Relaxed surfaces of AgGa7Gd8O24 (P21/c)

Miller indices refer to the conventional cell with roughly a = 12.0 Å, b = 7.6 Å, c = 11.3 Å, beta = 116.8°. A slab's termination, or an adsorbate's site, needn't be the most stable one. Unless it was free, the lattice is the bulk crystal's, which may come from another functional.

A (10-2) slab (4 Ag, 28 Ga, 32 Gd and 96 O atoms), relaxed in r2SCAN with the first 64 atoms held:
160
Lattice="7.5757 0 0 0 21.3627 0 0 0 26.2037" pbc="T T F"
Gd 5.667 2.46 11.203
Gd 5.697 13.142 11.203
Gd 5.679 7.709 11.338
Gd 5.684 18.39 11.338
O 1.865 0.456 11.482
O 1.89 5.711 11.527
O 1.923 11.138 11.482
O 1.898 16.392 11.527
Ga 3.779 5.179 11.689
Ga 7.567 5.207 11.675
Ag 0 10.534 11.682
Ga 3.788 10.534 11.682
Ga 0.008 15.861 11.689
Ga 3.796 15.889 11.675
Ga 0 21.215 11.682
Ag 3.788 21.215 11.682
O 5.678 4.676 11.837
O 5.686 15.357 11.837
O 5.653 9.93 11.882
O 5.711 20.611 11.882
Gd 1.891 2.678 12.026
Gd 1.896 13.359 12.026
Gd 1.879 7.926 12.161
Gd 1.909 18.608 12.161
O 7.199 1.479 12.663
O 4.164 12.161 12.663
O 4.224 1.492 12.789
O 4.176 6.758 12.832
O 7.207 6.765 12.831
O 7.139 12.173 12.789
O 4.157 17.446 12.831
O 7.187 17.44 12.832
O 0.367 4.098 13.375
O 3.388 4.098 13.371
O 3.425 9.431 13.435
O 0.4 14.779 13.371
O 3.421 14.779 13.375
O 0.362 20.112 13.435
O 0.454 9.305 13.66
O 3.334 19.986 13.66
Gd 5.688 5.251 14.129
Gd 5.675 15.932 14.129
Gd 5.72 10.482 14.15
Gd 5.644 21.164 14.15
O 1.903 1.968 14.284
O 1.885 12.65 14.284
Ga 7.523 2.474 14.391
O 1.944 7.192 14.404
Ga 3.841 13.155 14.391
O 1.843 17.873 14.404
Ga 3.773 2.477 14.509
Ga 3.802 7.762 14.536
Ga 0.015 13.159 14.509
Ga 7.561 18.443 14.536
O 5.631 3.048 14.642
O 5.732 13.729 14.642
Ga 0.053 7.766 14.655
Ga 3.735 18.447 14.655
O 5.672 8.271 14.761
O 5.691 18.952 14.761
Gd 1.887 4.989 14.917
Gd 1.932 10.438 14.895
Gd 1.901 15.67 14.917
Gd 1.856 21.119 14.895
O 3.65 4.358 7.926
O 0.138 15.039 7.926
O 0.164 4.468 7.952
O 0.161 9.535 7.992
O 3.589 9.618 8.002
O 3.624 15.149 7.952
O 3.627 20.216 7.992
O 0.199 20.299 8.002
Gd 5.686 5.236 8.511
Gd 5.669 10.409 8.483
Gd 5.677 15.917 8.511
Gd 5.695 21.091 8.483
O 1.778 2.126 8.562
O 2.009 12.808 8.562
O 1.91 7.366 8.703
O 1.878 18.048 8.703
Ga 3.645 2.762 8.837
Ga 0.143 13.443 8.837
Ga 0.08 2.819 8.907
O 5.765 3.051 8.94
Ga 3.708 13.5 8.907
O 5.599 13.732 8.94
Ga 0.129 7.99 8.995
Ga 3.649 8.051 9.049
O 5.65 8.188 8.959
Ga 0.139 18.732 9.049
Ga 3.658 18.672 8.995
O 5.713 18.869 8.959
Gd 1.91 5.212 9.143
Gd 1.869 10.632 9.057
Gd 1.878 15.893 9.143
Gd 1.919 21.313 9.057
O 4.119 1.095 9.447
O 7.245 11.776 9.447
O 7.125 0.929 9.95
O 4.16 6.304 9.999
O 7.201 6.339 9.985
O 4.239 11.61 9.95
O 4.162 17.02 9.985
O 7.203 16.985 9.999
O 0.361 3.618 10.629
O 3.442 3.571 10.605
O 0.346 14.253 10.605
O 3.427 14.299 10.629
O 0.362 8.833 10.704
O 3.415 8.903 10.736
O 3.426 19.514 10.704
O 0.373 19.584 10.736
O 7.144 0.923 15.396
O 4.219 11.604 15.396
O 4.132 0.806 15.521
O 7.231 11.488 15.521
O 4.153 6.129 15.57
O 7.26 6.143 15.582
O 4.104 16.824 15.582
O 7.21 16.811 15.57
O 0.349 3.53 16.245
O 3.392 3.511 16.187
O 0.395 14.192 16.187
O 3.439 14.211 16.245
O 3.337 8.777 16.296
O 0.45 19.458 16.296
O 0.367 8.856 16.461
O 3.42 19.538 16.461
Gd 5.755 2.303 16.963
Gd 5.609 12.985 16.963
Gd 5.69 7.72 17.139
Gd 5.674 18.401 17.139
O 1.922 0.258 17.197
Ga 3.935 5.185 17.213
Ga 7.426 5.156 17.229
Ga 7.452 10.581 17.223
O 1.866 10.939 17.197
Ga 3.937 15.837 17.229
Ga 7.428 15.866 17.213
Ga 3.912 21.262 17.223
O 1.928 5.304 17.342
O 1.86 15.985 17.342
O 5.666 4.488 17.52
Ag 3.771 10.424 17.491
O 5.698 15.17 17.52
Ag 0.017 21.105 17.491
O 5.724 9.888 17.641
O 5.639 20.57 17.641
Gd 1.927 2.443 17.65
Gd 1.896 7.526 17.724
Gd 1.861 13.125 17.65
Gd 1.892 18.208 17.724
O 3.954 1.514 18.165
O 3.962 6.769 18.247
O 7.409 12.195 18.165
O 7.401 17.45 18.247
O 7.455 1.564 18.319
O 7.417 6.714 18.252
O 3.908 12.246 18.319
O 3.947 17.395 18.252

A (10-1) slab (4 Ag, 28 Ga, 32 Gd and 96 O atoms), relaxed in r2SCAN:
160
Lattice="7.5757 0 0 0 12.2287 0 0 0 35.2308" pbc="T T F"
O 1.768 5.703 7.625
Ga 0.478 4.591 7.891
O 6.399 5.262 8.104
Gd 1.848 10.656 8.121
O 1.679 0.662 8.263
O 3.525 8.55 8.346
Gd 5.471 7.242 8.509
O 0.427 8.582 8.515
O 3.881 11.502 8.596
O 3.529 2.847 8.831
O 0.271 3.05 8.802
Ga 3.608 1.029 8.873
Ga 0.034 1.022 9.008
O 5.774 1.372 9.197
O 7.345 11.257 9.202
Gd 2.004 7.094 9.298
Gd 5.47 3.673 9.6
O 4.235 5.825 9.581
O 5.739 8.803 10.07
Ag 3.877 9.532 10.105
Ga 7.552 9.503 10.1
O 1.946 10.086 10.275
Gd 1.96 3.093 10.438
O 1.728 5.295 10.815
O 3.428 0.999 10.906
O 0.423 1.147 10.927
Gd 5.704 12.019 10.878
O 0.353 7.61 11.183
O 3.356 7.549 11.437
Ga 3.803 5.723 11.463
O 4.122 3.765 11.594
O 7.107 3.783 11.614
Ga 0.044 5.693 11.605
O 7.22 10.427 11.795
Gd 1.873 11.786 11.813
O 5.758 6.083 11.894
O 4.27 10.441 11.882
Gd 5.656 8.323 12.336
O 5.681 1.435 12.51
Ga 3.784 1.928 12.627
Ga 7.56 2.053 12.6
O 1.907 2.528 12.723
Gd 1.851 7.934 12.974
O 0.537 5.751 13.438
Gd 5.636 4.343 13.474
O 3.45 5.695 13.487
O 1.927 10.149 13.482
O 0.362 0.212 13.649
O 3.393 0.218 13.641
Ga 7.521 10.539 13.796
Ga 3.8 10.495 13.89
O 7.147 8.707 13.965
O 4.174 8.505 14.114
O 5.644 10.924 14.287
O 4.175 2.806 14.377
O 7.214 2.841 14.363
Gd 1.928 4.142 14.37
Gd 5.721 0.896 14.821
O 5.685 6.056 15.024
Ga 3.818 6.702 15.111
Ag 0.031 6.694 15.15
O 1.949 7.329 15.242
Gd 1.891 0.268 15.419
Gd 5.71 9.226 15.928
O 0.382 10.559 15.877
O 3.418 10.574 15.875
O 1.961 2.454 15.996
O 3.452 4.888 16.171
O 0.481 4.679 16.322
Ga 3.825 2.897 16.378
Ga 0.074 2.859 16.488
O 4.217 0.948 16.62
O 7.23 0.953 16.617
O 5.695 3.249 16.802
O 4.186 7.667 16.754
Gd 1.922 9.041 16.758
O 7.155 7.63 16.88
Gd 5.742 5.492 17.287
O 5.703 10.89 17.517
Ga 0.028 11.394 17.623
Ga 3.816 11.441 17.609
O 1.916 11.945 17.714
Gd 1.954 5.114 17.945
O 3.367 2.976 18.351
O 1.907 7.357 18.429
Gd 5.71 1.566 18.474
O 0.398 2.939 18.477
O 0.429 9.658 18.611
O 3.442 9.654 18.614
Ga 3.862 7.747 18.744
O 4.269 5.927 18.91
Ga 0.037 7.709 18.854
O 7.24 5.719 19.06
O 5.749 8.152 19.235
Gd 1.923 1.381 19.303
O 4.17 0.047 19.355
O 7.206 0.032 19.356
Gd 5.679 10.338 19.812
O 5.737 3.278 19.989
Ga 0.03 3.904 20.12
Ag 3.819 3.913 20.081
O 1.897 4.551 20.207
Gd 1.933 9.71 20.411
Gd 5.716 6.465 20.862
O 0.387 7.8 20.854
O 3.426 7.765 20.868
O 1.856 11.911 20.944
O 0.387 2.101 21.117
Ga 0.012 0.111 21.341
O 3.359 1.899 21.266
Ga 3.733 0.068 21.436
O 4.15 10.394 21.583
O 7.181 10.388 21.59
O 5.715 0.457 21.75
O 7.238 4.912 21.744
O 4.325 4.856 21.793
Gd 1.848 6.264 21.758
Gd 5.638 2.672 22.258
O 5.694 8.079 22.509
Ga 3.772 8.554 22.631
Ga 7.572 8.678 22.605
O 1.893 9.172 22.721
Gd 1.868 2.284 22.896
O 0.482 0.165 23.35
O 1.97 4.523 23.337
O 3.433 0.179 23.437
Gd 5.661 11.049 23.419
Ga 3.832 4.914 23.626
O 0.334 6.842 23.637
O 3.32 6.823 23.617
O 7.144 3.057 23.794
Ga 0.014 4.883 23.768
O 4.14 2.997 24.048
O 4.211 9.46 24.304
O 7.216 9.607 24.325
O 5.517 5.312 24.414
Gd 1.916 10.816 24.353
Gd 5.747 7.513 24.794
O 5.734 0.521 24.956
Ag 0.089 1.074 25.126
Ga 3.764 1.102 25.132
O 1.952 1.803 25.162
Gd 1.681 6.933 25.631
O 0.446 4.782 25.65
Gd 5.791 3.512 25.933
O 1.985 9.234 26.035
O 3.557 11.577 26.03
Ga 3.821 9.584 26.224
O 4.059 7.557 26.429
O 7.317 7.759 26.401
Ga 7.396 9.577 26.358
O 0.094 11.333 26.634
O 4.216 2.023 26.717
Gd 1.682 3.365 26.722
O 7.313 2.057 26.885
O 5.467 9.945 26.969
O 2.61 5.345 27.127
Gd 5.636 12.179 27.11
Ga 4.265 6.017 27.341
O 5.555 4.904 27.606

A (100) slab (2 Ag, 14 Ga, 16 Gd and 48 O atoms), relaxed in r2SCAN with the first 32 atoms held:
80
Lattice="7.5757 0 0 0 11.3666 0 0 0 25.5836" pbc="T T F"
O 1.898 5.653 10.864
O 1.89 11.337 10.864
Gd 5.688 2.583 11.257
Gd 5.675 8.266 11.257
Ga 3.779 0.146 11.391
Ga 7.567 0.131 11.363
Ga 0.008 5.829 11.391
Ga 3.796 5.814 11.363
Gd 1.887 3.378 11.498
Gd 1.901 9.061 11.498
O 5.678 0.307 11.89
O 5.686 5.99 11.89
O 0.367 1.859 12.428
O 3.388 1.856 12.429
O 0.4 7.539 12.429
O 3.421 7.542 12.428
O 0.369 4.714 12.978
O 3.399 4.713 12.972
O 0.388 10.396 12.972
O 3.419 10.397 12.978
O 5.631 3.153 13.445
O 5.732 8.836 13.445
Gd 1.891 0.548 13.883
Gd 1.896 6.231 13.883
Ga 7.523 2.916 14.026
Ga 3.773 3.035 14.019
Ga 3.841 8.6 14.026
Ga 0.015 8.719 14.019
Gd 5.697 5.414 14.122
Gd 5.667 11.097 14.122
O 1.903 2.823 14.534
O 1.885 8.507 14.534
O 0.184 4.821 7.892
O 3.608 4.811 7.903
O 0.179 10.495 7.903
O 3.604 10.504 7.892
O 5.689 3.119 8.396
O 5.675 8.802 8.396
Gd 1.893 0.33 8.654
Gd 5.687 5.465 8.718
Gd 1.895 6.013 8.654
Gd 5.676 11.148 8.718
Ga 3.802 3.156 8.82
Ga 7.569 3.167 8.814
Ga 7.562 8.839 8.82
Ga 3.795 8.851 8.814
O 1.889 2.678 8.979
O 1.899 8.361 8.979
O 4.133 1.307 9.731
O 7.226 1.298 9.742
O 4.137 6.981 9.742
O 7.231 6.99 9.731
O 4.1 4.085 10.475
O 7.27 4.095 10.47
O 4.094 9.778 10.47
O 7.264 9.768 10.475
O 7.25 1.202 14.931
O 4.259 1.397 14.928
O 4.113 6.886 14.931
O 7.105 7.08 14.928
O 7.122 4.02 15.662
O 4.148 4.15 15.718
O 4.241 9.703 15.662
O 7.216 9.834 15.718
O 1.95 5.402 16.354
O 1.838 11.085 16.354
Ga 7.568 0.234 16.586
Gd 5.591 2.472 16.632
Ga 3.796 5.918 16.586
Gd 5.773 8.155 16.632
Gd 1.9 3.053 16.753
Gd 1.888 8.736 16.753
Ag 3.799 0.005 16.853
Ag 7.565 5.689 16.853
O 5.749 0.253 17.251
O 5.614 5.937 17.251
O 0.193 1.882 17.476
O 3.595 7.565 17.476
O 3.565 1.874 17.637
O 0.223 7.557 17.637

A (011) slab (4 Ag, 28 Ga, 32 Gd and 96 O atoms), relaxed in r2SCAN with the first 63 atoms held:
160
Lattice="11.9684 0 0 5.1345 12.6581 0 0 0 28.3888" pbc="T T F"
O 13.866 6.649 11.876
O 7.504 0.174 11.985
O 4.319 3.94 12
Gd 13.409 10.214 11.999
Ga 9.401 0.472 12.232
O 4.861 1.112 12.211
Ga 11.968 6.801 12.232
O 7.107 12.49 12.253
O 11.299 0.77 12.479
Gd 10.527 3.388 12.465
O 7.65 9.662 12.464
O 10.071 6.953 12.588
O 4.54 6.599 12.84
Gd 9.901 9.273 12.768
Ga 10.943 12.185 12.872
Ga 8.376 5.92 12.956
O 15.066 8.97 12.987
Gd 6.751 2.435 13.126
O 1.65 2.508 13.138
O 12.107 4.928 13.179
O 6.629 4.762 13.295
O 8.964 1.958 13.449
Gd 6.056 8.258 13.499
O 11.825 10.658 13.512
O 5.344 10.651 13.599
Ga 4.71 4.754 13.75
Ga 7.277 11.094 13.764
O 14.675 11.691 13.759
O 9.196 11.532 13.886
Gd 3.345 1.274 13.989
O 12.405 7.547 14.003
O 2.777 4.787 14.222
O 9.258 4.872 14.239
O 7.751 7.092 14.441
Gd 14.619 7.101 14.368
O 6.304 0.581 14.526
Ga 13.053 3.743 14.535
Ga 15.621 10.054 14.511
O 4.863 2.922 14.63
Gd 11.469 0.285 14.755
O 11.37 2.635 14.8
O 10 8.65 15.034
O 6.886 12.541 15.041
Gd 10.842 6.197 15.095
Ag 9.401 2.739 15.267
O 4.538 8.405 15.262
Ag 11.968 9.068 15.267
O 7.43 9.731 15.271
Gd 13.095 11.938 15.439
O 5.082 5.595 15.492
O 13.937 9.486 15.499
O 7.433 2.843 15.734
Gd 7.334 5.193 15.778
O 1.971 2.555 15.903
Ga 5.749 1.735 15.998
O 12.498 4.897 16.007
Ga 8.316 8.081 16.022
O 16.186 11.043 16.092
Gd 9.318 11.034 16.165
O 9.544 0.606 16.294
O 4.057 0.691 16.311
Gd 3.489 4.204 16.544
O 11.532 10.589 16.53
O 3.191 6.937 7.809
O 12.346 2.776 8.008
O 2.402 0.079 8.159
O 9.025 0.082 8.394
Gd 2.478 2.259 8.418
O 4.622 10.661 8.415
O 11.439 8.46 8.557
Ga 6.133 11.723 8.689
Ga 3.491 5.43 8.758
Gd 4.8 8.349 8.794
O 9.903 3.759 8.883
O 4.21 3.768 8.997
Ag 14.485 10.819 8.96
Gd 10.658 1.566 9.054
Ag 11.8 4.424 9.054
O 6.879 7.87 9.16
Gd 13.113 7.398 9.286
O 5.009 1.034 9.438
O 13.731 4.947 9.364
O 7.527 5.097 9.354
O 12.571 10.862 9.712
Gd 7.183 0.47 9.817
Ga 10.982 9.554 9.934
O 0.33 0.329 9.959
Gd 9.128 6.578 9.967
O 14.673 8.926 9.98
O 6.998 10.697 9.983
Ga 8.364 3.621 10.091
O 4.216 6.481 10.165
O 11.409 6.032 10.261
O 9.263 8.806 10.426
Gd 8.625 12.323 10.475
O 2.703 2 10.593
Ga 4.702 2.508 10.62
Ga 7.329 8.926 10.625
O 9.135 1.912 10.68
O 6.616 2.917 10.797
O 12.099 2.947 10.96
Gd 6 5.373 10.961
O 10.419 11.092 11.13
O 14.933 11.677 11.101
O 5.214 8.84 11.185
O 11.922 8.588 11.353
Gd 5.078 11.164 11.434
O 8.962 4.677 11.536
Ga 3.617 7.714 11.544
Ga 0.978 1.398 11.62
Gd 2.035 4.307 11.686
O 7.426 6.99 11.687
O 2.881 6.578 16.644
O 9.218 6.417 16.688
Ga 4.699 7.143 16.684
Ga 2.152 0.794 16.804
O 6.611 7.451 16.948
O 12.144 7.46 17.008
Gd 5.948 9.963 16.958
O 9.753 3.476 17.24
O 12.277 0.787 17.279
O 6.654 0.529 17.39
O 5.155 2.964 17.395
Gd 11.98 3.097 17.505
O 8.976 9.116 17.537
O 7.481 11.584 17.539
Ga 15.399 12.077 17.722
Ga 12.973 5.944 17.77
Gd 13.938 8.801 17.82
O 13.737 11.174 17.878
O 4.328 8.492 18.044
O 7.586 4.744 18.144
Gd 8.419 1.804 18.168
O 2.001 4.397 18.231
Ga 9.443 5.229 18.214
Ga 11.863 11.06 18.319
O 11.273 5.34 18.491
O 2.701 1.664 18.587
Gd 10.602 7.91 18.564
O 5.107 5.504 18.722
Gd 4.811 1.052 18.843
Ga 6.052 3.906 18.756
O 10.031 11.461 18.778
O 10.125 0.785 19.003
O 4.643 11 18.974
O 12.092 9.437 19.127
Ga 8.146 10.83 19.144
Gd 6.922 7.042 19.166
O 13.738 7.006 19.193
O 6.876 9.356 19.218
Gd 0.63 0.366 19.54
O 9.006 6.594 19.508
O 6.547 2.375 19.6
O 12.42 2.566 19.745
Ga 2.157 3.172 19.68
Ga 5.019 9.314 19.656
Gd 3.479 6.106 20.127
O 7.544 12 20.36
O 5.007 7.78 20.623
O 3.337 4.01 20.707
